Relaxed structures from a DFT study of these cases:
- Mo(CO)6 adsorbed on a full inhibitor layer of benzotriazole (bound by benzotriazole + NH2* → C6H4N3* + NH3; 3.4 per nm²) on amorphous Si3N4 with 4.3 NH2 and 4.3 NH per nm²
- the reaction [C6H4N3]* + Mo(CO)6 → [C6H4N3]Mo(CO)5* + CO at a full inhibitor layer of benzotriazole (bound by benzotriazole + NH2* → C6H4N3* + NH3; 3.4 per nm²) on amorphous Si3N4 with 4.3 NH2 and 4.3 NH per nm²
- the reaction Mo(CO)6 → Mo(CO)5* + CO at a full inhibitor layer of benzotriazole (bound by benzotriazole + NH2* → C6H4N3* + NH3; 3.4 per nm²) on amorphous Si3N4 with 4.3 NH2 and 4.3 NH per nm²
- Mo(CO)6 adsorbed on a full inhibitor layer of benzotriazole (bound by benzotriazole + NH2* → C6H4N3* + NH3; 3.4 per nm²), less one molecule per cell, on amorphous Si3N4 with 4.3 NH2 and 4.3 NH per nm²
- the reaction [C6H4N3]* + Mo(CO)6 → [C6H4N3]Mo(CO)5* + CO at a full inhibitor layer of benzotriazole (bound by benzotriazole + NH2* → C6H4N3* + NH3; 3.4 per nm²), less one molecule per cell, on amorphous Si3N4 with 4.3 NH2 and 4.3 NH per nm²
- the reaction Mo(CO)6 → Mo(CO)5* + CO at a full inhibitor layer of benzotriazole (bound by benzotriazole + NH2* → C6H4N3* + NH3; 3.4 per nm²), less one molecule per cell, on amorphous Si3N4 with 4.3 NH2 and 4.3 NH per nm²
- the reaction Mo(CO)6 → MoC6O6(NH2)* (in which the surface's Si-N bond parts, with what it took from the surface in brackets) at a full inhibitor layer of benzotriazole (bound by benzotriazole + NH2* → C6H4N3* + NH3; 3.4 per nm²), less one molecule per cell, on amorphous Si3N4 with 4.3 NH2 and 4.3 NH per nm²

They can include metastable forms and reference structures, such as a clean host or a free molecule. Learned potentials proposed many of the starting structures, and made any amorphous part.

A slab (C30H36MoN54O6Si31), relaxed in r2SCAN+rVV10 with the first 39 atoms held:
158
Lattice="10.7284 0 0 0.5929 10.8538 0 0 0 32.5" pbc="T T F"
H 2.188 4.547 6
H 5.754 2.33 6.18
H 10.494 4.261 6.169
H 3.997 7.335 6.398
H 6.981 8.052 6.418
H 3.483 2.948 6.589
H 6.258 10.457 6.727
H 5.228 4.859 6.786
Si 1.007 4.577 6.898
H 1.956 8.568 7.009
H 10.335 1.802 7.179
N 3.734 6.919 7.282
Si 5.192 1.868 7.478
N 3.711 2.662 7.536
N 8.811 6.255 7.483
H 2.967 10.382 7.474
N 5.474 0.144 7.553
H 8.732 0.884 7.606
H 11.187 8.916 7.608
N 0.959 6.191 7.706
Si 7.428 7.49 7.714
N 8.138 0.096 7.828
Si 4.791 5.75 7.882
Si 2.231 7.385 7.867
N 10.335 8.554 8.019
N 1.193 3.546 8.275
Si 10.277 6.88 8.401
N 3.258 10.443 8.433
Si 10.619 2.415 8.501
N 6.178 6.616 8.522
Si 6.697 0.455 8.707
N 6.376 2.136 8.839
Si 2.889 3.427 8.774
Si 9.291 9.658 8.783
Si 8.696 4.95 8.914
N 7.897 8.588 8.904
N 9.094 3.269 8.985
N 3.942 4.813 9.137
N 2.371 7.853 9.543
Si 2.271 0.802 9.613
N 0.55 1.146 9.558
Si 3.477 9.262 9.637
Si 7.489 3.032 9.845
N 9.802 5.957 9.784
N 7.269 4.741 9.885
N 3.08 2.276 10.011
N 4.975 8.641 10.02
Si 6.628 8.926 10.027
Si 6.415 6.196 10.213
N 7.105 10.534 10.336
N 9.649 10.544 10.298
Si 3.935 5.087 10.83
N 3.434 10.571 10.802
Si 10.535 0.265 10.886
Si 1.965 7.077 11.105
N 7.019 7.597 11.083
N 5.004 6.293 11.233
N 2.303 5.34 11.266
Si 10.027 5.751 11.448
N 7.75 2.465 11.48
Si 8.436 10.332 11.489
Si 3.665 2.463 11.634
Si 4.699 7.944 11.635
N 0.98 9.67 11.565
N 4.649 3.809 11.669
N 11.107 7.054 11.744
N 10.515 4.116 11.834
N 3.034 8.012 12.133
N 4.752 1.265 12.2
N 10.494 1.355 12.263
Si 9.423 2.767 12.338
Si 1.436 4.242 12.302
N 8.967 8.849 12.301
Si 4.383 10.704 12.252
Si 10.645 8.583 12.408
Si 6.463 1.693 12.516
N 8.681 5.999 12.465
Si 7.955 7.504 12.465
N 2.214 2.721 12.595
H 4.847 4.087 12.638
N 5.277 9.278 12.61
Si 2.132 9.374 12.837
N 7.405 0.348 12.885
Si 1.282 1.385 13.189
H 8.554 5.363 13.248
N 2.942 10.844 13.299
H 5.653 9.214 13.551
H 7.939 10.666 13.745
N 0.836 8.862 13.838
N 9.035 3.218 13.917
N 1.426 5.133 13.89
N 7.241 7.554 14.137
N 6.2 2.435 14.171
N 2.535 5.719 14.317
N 5.24 3.31 14.446
H 9.674 3.865 14.375
H 8.607 2.57 14.566
N 0.33 5.337 14.616
H 0.843 8.378 14.719
N 7.173 6.422 14.837
N 0.827 1.713 14.894
N 7.201 8.688 14.856
N 6.788 1.865 15.228
C 2.14 6.38 15.423
N 10.687 0.905 15.496
N 1.327 2.712 15.621
C 0.754 6.128 15.62
C 5.188 3.332 15.791
C 7.089 6.833 16.113
H 3.902 7.454 16.116
C 7.107 8.257 16.126
C 6.173 2.435 16.281
H 3.573 4.679 16.289
C 2.848 7.249 16.272
C 10.593 1.42 16.734
C 4.349 4.035 16.669
C 10.773 6.72 16.679
C 0.713 2.561 16.81
H 9.72 6.521 16.834
O 3.339 0.327 17.095
H 7.083 5.003 17.288
C 7.084 6.086 17.303
C 2.13 7.838 17.287
C 7.119 8.972 17.339
H 7.142 10.056 17.35
C 0.751 7.574 17.493
C 6.381 2.265 17.662
H 9.196 0.126 17.778
C 9.823 1.009 17.836
H 7.163 1.617 18.035
C 0.785 3.334 17.982
C 4.555 3.85 18.014
H 1.414 4.214 18.038
H 2.625 8.536 17.95
C 3.325 0.142 18.218
H 10.972 8.069 18.313
C 5.568 2.987 18.504
C 7.121 6.8 18.474
C 7.144 8.221 18.489
H 3.939 4.385 18.727
C 9.905 1.78 18.971
C 10.733 2.931 19.041
H 7.136 6.272 19.42
H 7.198 8.719 19.449
H 5.709 2.908 19.576
H 9.323 1.506 19.844
H 10.748 3.503 19.961
O 4.368 7.519 20.086
C 4.232 8.653 20.105
C 5.335 0.148 20.34
O 0.816 9.874 20.327
C 1.905 10.215 20.277
Mo 3.911 10.674 20.276
O 6.466 0.312 20.409
C 2.974 1.822 20.598
O 2.814 2.925 20.848
C 3.921 10.435 22.302
O 3.934 10.309 23.438

A slab (C30H36MoN54O6Si31), relaxed in r2SCAN+rVV10 with the first 39 atoms held:
158
Lattice="10.7284 0 0 0.5929 10.8538 0 0 0 32.5" pbc="T T F"
H 2.188 4.547 6
H 5.754 2.33 6.18
H 10.494 4.261 6.169
H 3.997 7.335 6.398
H 6.981 8.052 6.418
H 3.483 2.948 6.589
H 6.258 10.457 6.727
H 5.228 4.859 6.786
Si 1.007 4.577 6.898
H 1.956 8.568 7.009
H 10.335 1.802 7.179
N 3.734 6.919 7.282
Si 5.192 1.868 7.478
N 3.711 2.662 7.536
N 8.811 6.255 7.483
H 2.967 10.382 7.474
N 5.474 0.144 7.553
H 8.732 0.884 7.606
H 11.187 8.916 7.608
N 0.959 6.191 7.706
Si 7.428 7.49 7.714
N 8.138 0.096 7.828
Si 4.791 5.75 7.882
Si 2.231 7.385 7.867
N 10.335 8.554 8.019
N 1.193 3.546 8.275
Si 10.277 6.88 8.401
N 3.258 10.443 8.433
Si 10.619 2.415 8.501
N 6.178 6.616 8.522
Si 6.697 0.455 8.707
N 6.376 2.136 8.839
Si 2.889 3.427 8.774
Si 9.291 9.658 8.783
Si 8.696 4.95 8.914
N 7.897 8.588 8.904
N 9.094 3.269 8.985
N 3.942 4.813 9.137
N 2.371 7.853 9.543
Si 2.272 0.804 9.609
N 0.551 1.148 9.555
Si 3.481 9.263 9.635
Si 7.488 3.033 9.844
N 9.809 5.951 9.794
N 7.272 4.745 9.888
N 3.073 2.283 10.012
N 4.988 8.635 9.971
Si 6.636 8.936 10.026
Si 6.422 6.202 10.213
N 7.113 10.539 10.335
N 9.654 10.548 10.295
Si 3.941 5.084 10.833
N 3.444 10.576 10.788
Si 10.537 0.273 10.889
Si 1.976 7.092 11.107
N 7.009 7.609 11.109
N 5.007 6.297 11.224
N 2.335 5.359 11.369
N 7.75 2.474 11.475
Si 10.047 5.75 11.465
Si 8.445 10.339 11.491
Si 3.666 2.464 11.633
Si 4.736 7.967 11.593
N 0.976 9.683 11.582
N 4.662 3.804 11.661
N 0.394 7.056 11.759
N 10.541 4.133 11.909
N 3.059 8.06 12.067
N 4.755 1.268 12.185
Si 4.384 10.712 12.241
N 10.5 1.371 12.259
Si 9.416 2.766 12.346
N 8.984 8.853 12.3
Si 1.462 4.25 12.406
Si 10.659 8.588 12.424
Si 6.457 1.705 12.513
N 8.71 6.008 12.5
Si 7.976 7.508 12.488
N 2.231 2.714 12.614
H 4.917 4.067 12.624
N 5.283 9.298 12.571
Si 2.151 9.38 12.83
N 7.4 0.356 12.878
Si 1.284 1.382 13.195
H 8.527 5.332 13.242
N 2.951 10.843 13.274
H 4.086 6.12 13.41
H 5.905 9.325 13.377
N 0.878 8.832 13.848
H 7.947 10.699 13.754
N 8.948 3.191 13.914
N 1.508 4.959 14.109
N 6.153 2.453 14.154
N 7.287 7.607 14.156
C 3.544 6.466 14.273
N 5.383 3.503 14.427
H 9.688 3.642 14.449
H 8.527 2.477 14.497
C 2.346 5.89 14.667
H 4.896 8.024 14.729
H 0.917 8.302 14.704
N 7.105 8.799 14.75
N 0.864 1.557 14.921
N 7.163 6.541 14.948
N 0.563 4.642 15.027
C 4.02 7.495 15.055
N 6.47 1.679 15.195
N 10.502 0.929 15.386
N 1.924 1.59 15.748
C 5.176 3.42 15.761
C 1.804 6.188 15.925
C 6.822 8.483 16.023
N 0.754 5.333 16.116
C 6.861 7.068 16.15
C 5.865 2.278 16.239
C 3.393 7.903 16.242
H 3.968 5.136 16.311
C 0.138 0.539 16.614
C 4.454 4.238 16.645
O 9.6 7.955 16.605
C 2.301 7.219 16.726
C 1.492 0.932 16.834
H 3.793 8.742 16.796
O 8.599 2.811 16.947
H 6.458 10.384 16.979
C 6.523 9.315 17.111
C 9.187 3.751 17.229
C 9.665 6.961 17.173
C 6.647 6.454 17.396
H 9.703 10.41 17.428
H 6.711 5.382 17.511
C 5.889 1.962 17.611
C 10.738 10.68 17.59
H 1.836 7.49 17.661
C 2.172 0.558 18.009
H 6.501 1.155 17.991
C 4.436 3.881 17.97
Mo 10.311 5.237 18.068
H 3.202 0.851 18.172
C 6.301 8.693 18.315
C 5.16 2.764 18.454
C 6.368 7.281 18.456
H 3.888 4.494 18.676
C 0.695 10.319 18.723
C 0.729 3.789 18.924
C 2.061 10.668 18.922
H 6.064 9.29 19.189
C 0.642 6.412 19.328
H 6.206 6.848 19.435
H 5.155 2.56 19.518
O 1.418 3.087 19.511
C 9.001 5.182 19.541
H 10.921 9.747 19.495
H 2.544 10.344 19.836
O 1.178 7.003 20.157
O 8.191 5.145 20.362
O 0.555 3.644 24.457
C 0.819 4.322 25.316

A slab (C29H36MoN54O5Si31), relaxed in r2SCAN+rVV10 with the first 39 atoms held:
156
Lattice="10.7284 0 0 0.5929 10.8538 0 0 0 32.5" pbc="T T F"
H 2.188 4.547 6
H 5.754 2.33 6.18
H 10.494 4.261 6.169
H 3.997 7.335 6.398
H 6.981 8.052 6.418
H 3.483 2.948 6.589
H 6.258 10.457 6.727
H 5.228 4.859 6.786
Si 1.007 4.577 6.898
H 1.956 8.568 7.009
H 10.335 1.802 7.179
N 3.734 6.919 7.282
Si 5.192 1.868 7.478
N 3.711 2.662 7.536
N 8.811 6.255 7.483
H 2.967 10.382 7.474
N 5.474 0.144 7.553
H 8.732 0.884 7.606
H 11.187 8.916 7.608
N 0.959 6.191 7.706
Si 7.428 7.49 7.714
N 8.138 0.096 7.828
Si 4.791 5.75 7.882
Si 2.231 7.385 7.867
N 10.335 8.554 8.019
N 1.193 3.546 8.275
Si 10.277 6.88 8.401
N 3.258 10.443 8.433
Si 10.619 2.415 8.501
N 6.178 6.616 8.522
Si 6.697 0.455 8.707
N 6.376 2.136 8.839
Si 2.889 3.427 8.774
Si 9.291 9.658 8.783
Si 8.696 4.95 8.914
N 7.897 8.588 8.904
N 9.094 3.269 8.985
N 3.942 4.813 9.137
N 2.371 7.853 9.543
Si 2.272 0.804 9.609
N 0.551 1.148 9.556
Si 3.481 9.263 9.635
Si 7.488 3.033 9.844
N 9.809 5.951 9.794
N 7.272 4.745 9.888
N 3.073 2.283 10.012
N 4.988 8.636 9.97
Si 6.636 8.936 10.026
Si 6.422 6.202 10.213
N 7.113 10.539 10.335
N 9.654 10.548 10.296
Si 3.941 5.084 10.833
N 3.444 10.576 10.788
Si 10.537 0.273 10.889
Si 1.976 7.092 11.107
N 7.009 7.609 11.109
N 5.007 6.298 11.224
N 2.335 5.36 11.369
N 7.75 2.474 11.475
Si 10.047 5.75 11.466
Si 8.445 10.339 11.492
Si 3.666 2.464 11.633
Si 4.737 7.968 11.593
N 0.976 9.683 11.582
N 4.662 3.804 11.66
N 0.394 7.056 11.76
N 10.541 4.133 11.909
N 3.059 8.06 12.067
N 4.755 1.268 12.185
Si 4.384 10.712 12.241
N 10.5 1.371 12.259
Si 9.416 2.765 12.346
N 8.984 8.853 12.301
Si 1.462 4.25 12.406
Si 10.66 8.587 12.424
Si 6.457 1.705 12.513
N 8.71 6.008 12.5
Si 7.975 7.508 12.488
N 2.232 2.714 12.614
H 4.918 4.067 12.624
N 5.283 9.298 12.571
Si 2.151 9.379 12.83
N 7.4 0.356 12.878
Si 1.285 1.382 13.195
H 8.527 5.332 13.241
N 2.951 10.843 13.274
H 4.083 6.125 13.411
H 5.905 9.325 13.377
N 0.878 8.831 13.849
H 7.947 10.699 13.754
N 8.948 3.19 13.914
N 1.507 4.959 14.109
N 6.154 2.453 14.154
N 7.285 7.607 14.156
C 3.541 6.468 14.275
N 5.384 3.504 14.426
H 9.687 3.641 14.45
H 8.527 2.476 14.497
C 2.344 5.889 14.669
H 4.89 8.029 14.732
H 0.921 8.298 14.703
N 7.102 8.798 14.75
N 0.867 1.558 14.921
N 7.163 6.54 14.947
N 0.562 4.641 15.027
C 4.016 7.497 15.058
N 6.47 1.679 15.195
N 10.506 0.928 15.387
N 1.927 1.595 15.746
C 5.179 3.421 15.76
C 1.802 6.185 15.927
C 6.819 8.481 16.023
N 0.753 5.33 16.117
C 6.86 7.066 16.149
C 5.867 2.279 16.239
C 3.39 7.901 16.247
H 3.973 5.139 16.31
C 0.145 0.541 16.616
C 4.457 4.24 16.645
O 9.592 7.955 16.625
C 2.3 7.214 16.731
C 1.498 0.938 16.834
H 3.791 8.739 16.803
O 8.606 2.796 16.951
H 6.454 10.381 16.981
C 6.52 9.312 17.112
C 9.191 3.739 17.231
C 9.659 6.956 17.184
C 6.649 6.451 17.395
H 9.713 10.409 17.432
H 6.714 5.379 17.51
C 5.892 1.963 17.611
C 10.748 10.682 17.594
H 1.836 7.481 17.668
C 2.18 0.568 18.009
H 6.502 1.156 17.991
C 4.44 3.884 17.97
Mo 10.31 5.229 18.07
H 3.209 0.865 18.171
C 6.299 8.689 18.316
C 5.164 2.767 18.454
C 6.369 7.278 18.456
H 3.893 4.498 18.676
C 0.706 10.326 18.727
C 0.732 3.787 18.929
C 2.07 10.679 18.924
H 6.062 9.285 19.19
C 0.635 6.406 19.333
H 6.209 6.843 19.435
H 5.159 2.563 19.518
O 1.424 3.089 19.518
C 8.998 5.167 19.541
H 10.933 9.756 19.501
H 2.555 10.359 19.839
O 1.163 7 20.166
O 8.185 5.125 20.359

A slab (C24H34MoN52O6Si31), relaxed in r2SCAN+rVV10 with the first 39 atoms held:
148
Lattice="10.7284 0 0 0.5929 10.8538 0 0 0 30" pbc="T T F"
H 2.188 4.547 6
H 5.754 2.33 6.18
H 10.494 4.261 6.169
H 3.997 7.335 6.398
H 6.981 8.052 6.417
H 3.483 2.948 6.589
H 6.258 10.457 6.727
H 5.228 4.859 6.786
Si 1.007 4.577 6.898
H 1.956 8.568 7.009
H 10.335 1.802 7.178
N 3.734 6.919 7.282
Si 5.192 1.868 7.478
N 3.711 2.662 7.536
N 8.811 6.255 7.483
H 2.967 10.382 7.474
N 5.474 0.144 7.553
H 8.732 0.884 7.606
H 11.187 8.916 7.608
N 0.959 6.191 7.706
Si 7.428 7.49 7.714
N 8.138 0.096 7.828
Si 4.791 5.75 7.882
Si 2.231 7.385 7.867
N 10.335 8.554 8.019
N 1.193 3.546 8.275
Si 10.277 6.88 8.401
N 3.258 10.443 8.433
Si 10.619 2.415 8.501
N 6.178 6.616 8.522
Si 6.697 0.455 8.707
N 6.376 2.136 8.839
Si 2.889 3.427 8.774
Si 9.291 9.658 8.783
Si 8.696 4.95 8.914
N 7.897 8.588 8.904
N 9.094 3.269 8.985
N 3.942 4.813 9.137
N 2.371 7.853 9.543
Si 2.264 0.798 9.615
N 0.54 1.136 9.559
Si 3.483 9.262 9.635
Si 7.501 3.024 9.845
N 9.806 5.954 9.782
N 7.271 4.737 9.886
N 3.071 2.27 10.008
N 4.978 8.634 10.02
Si 6.635 8.924 10.035
Si 6.42 6.193 10.213
N 7.099 10.534 10.343
N 9.643 10.518 10.317
Si 3.926 5.101 10.823
N 3.43 10.567 10.806
Si 10.529 0.253 10.893
Si 1.953 7.082 11.105
N 7.044 7.589 11.081
N 5.011 6.292 11.242
N 2.295 5.346 11.265
Si 10.03 5.748 11.443
N 7.801 2.45 11.459
Si 8.418 10.355 11.515
Si 3.673 2.452 11.627
N 4.639 3.802 11.604
Si 4.689 7.944 11.633
N 0.967 9.671 11.608
N 11.095 7.06 11.744
N 10.514 4.115 11.84
N 3.029 8.001 12.139
N 4.745 1.269 12.246
N 10.504 1.35 12.265
Si 9.425 2.753 12.313
Si 1.438 4.237 12.299
Si 4.388 10.703 12.256
Si 10.634 8.577 12.441
N 8.948 8.868 12.372
H 5.087 4.055 12.479
N 8.687 5.992 12.462
Si 7.957 7.497 12.478
Si 6.463 1.783 12.58
N 2.22 2.717 12.589
N 5.279 9.271 12.601
N 7.394 0.392 12.907
Si 2.133 9.358 12.857
Si 1.29 1.379 13.18
H 8.644 5.425 13.302
N 2.942 10.832 13.309
H 5.635 9.183 13.554
H 7.907 10.695 13.753
N 6.202 2.852 13.87
N 9.042 3.135 13.935
N 1.44 5.082 13.907
N 0.856 8.806 13.871
H 6.914 3.496 14.186
N 7.213 7.411 14.158
H 5.303 2.945 14.312
H 9.685 3.782 14.388
N 2.582 5.535 14.399
H 8.82 2.359 14.546
N 0.349 5.29 14.645
H 0.917 8.207 14.679
N 7.331 6.263 14.83
N 0.857 1.727 14.894
N 6.791 8.455 14.88
N 10.693 0.969 15.528
N 1.487 2.648 15.624
C 2.224 6.097 15.571
C 0.819 5.941 15.728
C 6.959 6.573 16.081
C 6.607 7.948 16.114
O 7.192 0.612 16.227
O 4.438 4.035 16.31
H 4.059 6.901 16.41
C 2.99 6.778 16.531
C 10.732 1.432 16.791
C 0.944 2.498 16.847
C 10.877 6.456 16.85
C 6.481 1.025 17.019
H 9.806 6.336 16.972
C 4.704 3.254 17.095
H 7.228 4.739 17.203
C 6.918 5.776 17.237
C 6.153 8.544 17.302
H 5.86 9.583 17.33
O 3.358 10.832 17.535
C 2.318 7.282 17.619
C 3.633 0.648 17.844
C 0.916 7.122 17.777
H 9.365 0.166 17.905
C 10.05 1.004 17.943
C 1.184 3.197 18.043
H 1.868 4.037 18.076
C 6.481 6.379 18.39
C 6.094 7.745 18.417
H 2.869 7.825 18.378
Mo 5.234 1.805 18.461
H 0.442 7.543 18.657
C 10.316 1.682 19.108
C 0.495 2.773 19.155
C 6.796 2.901 19.193
H 6.434 5.812 19.31
H 5.751 8.163 19.356
O 7.655 3.492 19.661
C 5.775 0.341 19.781
C 4.064 2.69 19.895
H 9.82 1.385 20.025
H 0.645 3.281 20.1
O 6.685 10.392 20.532
O 3.457 3.21 20.711

A slab (C24H34MoN52O6Si31), relaxed in r2SCAN+rVV10 with the first 39 atoms held:
148
Lattice="10.7284 0 0 0.5929 10.8538 0 0 0 30" pbc="T T F"
H 2.188 4.547 6
H 5.754 2.33 6.18
H 10.494 4.261 6.169
H 3.997 7.335 6.398
H 6.981 8.052 6.417
H 3.483 2.948 6.589
H 6.258 10.457 6.727
H 5.228 4.859 6.786
Si 1.007 4.577 6.898
H 1.956 8.568 7.009
H 10.335 1.802 7.178
N 3.734 6.919 7.282
Si 5.192 1.868 7.478
N 3.711 2.662 7.536
N 8.811 6.255 7.483
H 2.967 10.382 7.474
N 5.474 0.144 7.553
H 8.732 0.884 7.606
H 11.187 8.916 7.608
N 0.959 6.191 7.706
Si 7.428 7.49 7.714
N 8.138 0.096 7.828
Si 4.791 5.75 7.882
Si 2.231 7.385 7.867
N 10.335 8.554 8.019
N 1.193 3.546 8.275
Si 10.277 6.88 8.401
N 3.258 10.443 8.433
Si 10.619 2.415 8.501
N 6.178 6.616 8.522
Si 6.697 0.455 8.707
N 6.376 2.136 8.839
Si 2.889 3.427 8.774
Si 9.291 9.658 8.783
Si 8.696 4.95 8.914
N 7.897 8.588 8.904
N 9.094 3.269 8.985
N 3.942 4.813 9.137
N 2.371 7.853 9.543
Si 2.265 0.799 9.612
N 0.543 1.141 9.563
Si 3.485 9.262 9.632
Si 7.501 3.025 9.848
N 9.799 5.957 9.789
N 7.272 4.738 9.888
N 3.079 2.267 10.002
N 4.979 8.628 10.007
Si 6.636 8.923 10.037
Si 6.421 6.194 10.215
N 7.101 10.534 10.339
N 9.646 10.527 10.312
Si 3.927 5.102 10.823
N 3.429 10.567 10.801
Si 10.532 0.256 10.894
Si 1.952 7.08 11.103
N 7.048 7.587 11.088
N 5.011 6.294 11.241
N 2.293 5.345 11.262
N 7.802 2.456 11.466
Si 10.022 5.751 11.453
Si 8.421 10.359 11.508
Si 3.677 2.453 11.62
N 4.643 3.804 11.605
Si 4.684 7.946 11.626
N 0.969 9.673 11.606
N 11.095 7.058 11.748
N 10.509 4.12 11.853
N 3.027 7.999 12.137
N 4.746 1.271 12.242
Si 4.386 10.707 12.248
N 10.503 1.349 12.273
Si 9.425 2.753 12.322
Si 1.44 4.235 12.296
Si 10.639 8.579 12.438
N 8.956 8.874 12.358
H 5.078 4.056 12.487
N 8.686 5.999 12.495
Si 7.963 7.508 12.487
Si 6.462 1.78 12.581
N 2.218 2.714 12.568
N 5.271 9.278 12.575
N 7.394 0.39 12.901
Si 2.135 9.358 12.855
Si 1.295 1.384 13.177
N 2.943 10.833 13.303
H 8.695 5.467 13.359
H 5.689 9.213 13.507
H 7.886 10.677 13.734
N 6.204 2.835 13.883
N 1.471 5.053 13.917
N 0.859 8.803 13.87
N 9.056 3.108 13.958
H 6.93 3.451 14.222
N 7.245 7.514 14.183
H 5.311 2.914 14.34
H 9.701 3.755 14.409
N 2.627 5.467 14.41
H 8.88 2.309 14.556
N 0.389 5.277 14.663
H 0.925 8.189 14.667
N 6.768 8.61 14.779
N 0.938 1.738 14.908
N 7.377 6.448 14.974
N 0.164 0.91 15.609
N 1.683 2.597 15.607
C 2.29 6.022 15.591
C 0.881 5.903 15.751
C 6.539 8.232 16.046
O 7.641 0.21 16.058
C 6.943 6.879 16.175
H 4.149 6.767 16.433
O 4.799 3.781 16.545
C 3.077 6.673 16.555
C 7.237 0.837 16.92
C 0.42 1.251 16.885
C 1.355 2.324 16.883
C 10.955 6.435 16.875
H 9.881 6.352 16.991
H 5.613 9.948 16.995
C 5.982 8.939 17.124
C 5.494 3.173 17.215
C 6.856 6.222 17.413
H 7.173 5.197 17.519
C 2.42 7.192 17.646
C 1.014 7.074 17.804
O 9.284 3.749 17.883
C 10.671 0.709 18.093
C 1.78 2.925 18.081
C 8.357 3.124 18.104
H 2.451 3.776 18.071
H 10.587 10.717 18.095
C 5.902 8.276 18.324
H 2.986 7.717 18.406
Mo 6.647 2.039 18.489
C 6.346 6.935 18.469
H 0.554 7.509 18.684
C 4.944 0.979 18.908
O 3.993 0.404 19.175
C 1.293 2.389 19.248
H 5.477 8.777 19.184
C 0.4 1.285 19.255
H 6.261 6.464 19.441
C 7.649 0.805 19.783
C 6.205 3.329 20.012
H 0.072 0.891 20.209
H 1.596 2.814 20.198
O 8.159 0.085 20.508
O 5.976 4.068 20.855

A slab (C24H34MoN52O6Si31), relaxed in r2SCAN+rVV10 with the first 39 atoms held:
148
Lattice="10.7284 0 0 0.5929 10.8538 0 0 0 30" pbc="T T F"
H 2.188 4.547 6
H 5.754 2.33 6.18
H 10.494 4.261 6.169
H 3.997 7.335 6.398
H 6.981 8.052 6.417
H 3.483 2.948 6.589
H 6.258 10.457 6.727
H 5.228 4.859 6.786
Si 1.007 4.577 6.898
H 1.956 8.568 7.009
H 10.335 1.802 7.178
N 3.734 6.919 7.282
Si 5.192 1.868 7.478
N 3.711 2.662 7.536
N 8.811 6.255 7.483
H 2.967 10.382 7.474
N 5.474 0.144 7.553
H 8.732 0.884 7.606
H 11.187 8.916 7.608
N 0.959 6.191 7.706
Si 7.428 7.49 7.714
N 8.138 0.096 7.828
Si 4.791 5.75 7.882
Si 2.231 7.385 7.867
N 10.335 8.554 8.019
N 1.193 3.546 8.275
Si 10.277 6.88 8.401
N 3.258 10.443 8.433
Si 10.619 2.415 8.501
N 6.178 6.616 8.522
Si 6.697 0.455 8.707
N 6.376 2.136 8.839
Si 2.889 3.427 8.774
Si 9.291 9.658 8.783
Si 8.696 4.95 8.914
N 7.897 8.588 8.904
N 9.094 3.269 8.985
N 3.942 4.813 9.137
N 2.371 7.853 9.543
Si 2.283 0.807 9.613
N 0.562 1.155 9.558
Si 3.485 9.262 9.633
Si 7.495 3.025 9.846
N 9.793 5.962 9.795
N 7.268 4.735 9.887
N 3.084 2.286 10.024
N 4.981 8.636 10.023
Si 6.637 8.915 10.036
Si 6.409 6.189 10.213
N 7.095 10.533 10.339
N 9.645 10.583 10.294
Si 3.902 5.103 10.815
N 3.466 10.577 10.786
Si 10.548 0.266 10.879
Si 1.946 7.081 11.105
N 7.03 7.574 11.078
N 2.269 5.336 11.246
N 4.989 6.29 11.223
N 7.774 2.455 11.475
Si 10.008 5.769 11.466
N 0.994 9.66 11.518
Si 8.427 10.38 11.488
Si 4.681 7.937 11.63
Si 3.656 2.465 11.656
N 4.625 3.826 11.663
N 11.094 7.069 11.758
N 10.489 4.124 11.863
N 3.021 8.002 12.137
N 4.75 1.282 12.249
Si 4.403 10.7 12.239
N 10.522 1.348 12.275
Si 9.424 2.742 12.304
Si 1.419 4.241 12.314
N 8.957 8.887 12.267
Si 10.63 8.616 12.39
N 8.672 6.026 12.511
Si 7.948 7.543 12.473
Si 6.456 1.75 12.594
N 2.208 2.724 12.623
H 4.907 4.221 12.551
N 5.287 9.258 12.61
Si 2.129 9.381 12.82
N 7.406 0.382 12.914
Si 1.304 1.356 13.225
N 2.96 10.831 13.259
H 8.774 5.572 13.417
H 5.336 9.1 13.611
H 7.893 10.625 13.719
N 0.804 8.954 13.816
N 9.027 3.045 13.944
N 1.461 5.129 13.885
N 6.267 2.718 14.066
H 5.431 3.289 14.068
N 7.231 7.689 14.126
H 7.083 3.33 14.182
N 2.627 5.66 14.235
H 9.798 3.495 14.436
H 8.83 2.194 14.461
N 0.403 5.49 14.606
N 6.337 6.833 14.622
H 0.765 8.571 14.745
N 1.025 1.548 15.006
N 7.897 8.433 15.018
C 2.311 6.451 15.275
N 0.627 2.703 15.548
C 0.919 6.323 15.532
O 4.982 9.846 15.517
C 5.546 10.85 15.582
C 8.556 5.206 15.692
H 4.114 7.566 15.666
N 1.393 0.596 15.871
C 3.09 7.397 15.949
C 6.428 7.021 15.958
O 8.835 0.349 16.227
C 7.769 0.773 16.182
Mo 5.921 1.645 16.225
C 7.4 8.028 16.202
C 4.236 2.798 16.323
O 3.386 3.555 16.439
C 11.034 7.096 16.54
O 8.792 4.731 16.688
H 9.974 7.043 16.741
H 5.054 5.586 16.842
C 0.735 2.499 16.871
C 2.478 8.144 16.921
C 5.783 6.366 17.021
C 1.214 1.175 17.07
C 1.104 7.984 17.224
H 3.056 8.901 17.434
C 7.727 8.427 17.51
C 6.682 2.985 17.564
H 8.467 9.196 17.693
H 10.941 4.395 17.801
C 5.484 0.755 17.913
C 0.532 3.374 17.954
H 0.659 8.615 17.985
C 6.123 6.76 18.291
C 1.477 0.69 18.366
O 6.975 3.557 18.514
C 7.076 7.783 18.533
H 2.452 10.547 18.532
O 5.193 0.212 18.887
H 5.66 6.272 19.139
C 0.794 2.879 19.206
C 1.258 1.553 19.411
H 7.295 8.055 19.558
H 0.659 3.52 20.069
H 1.46 1.224 20.423
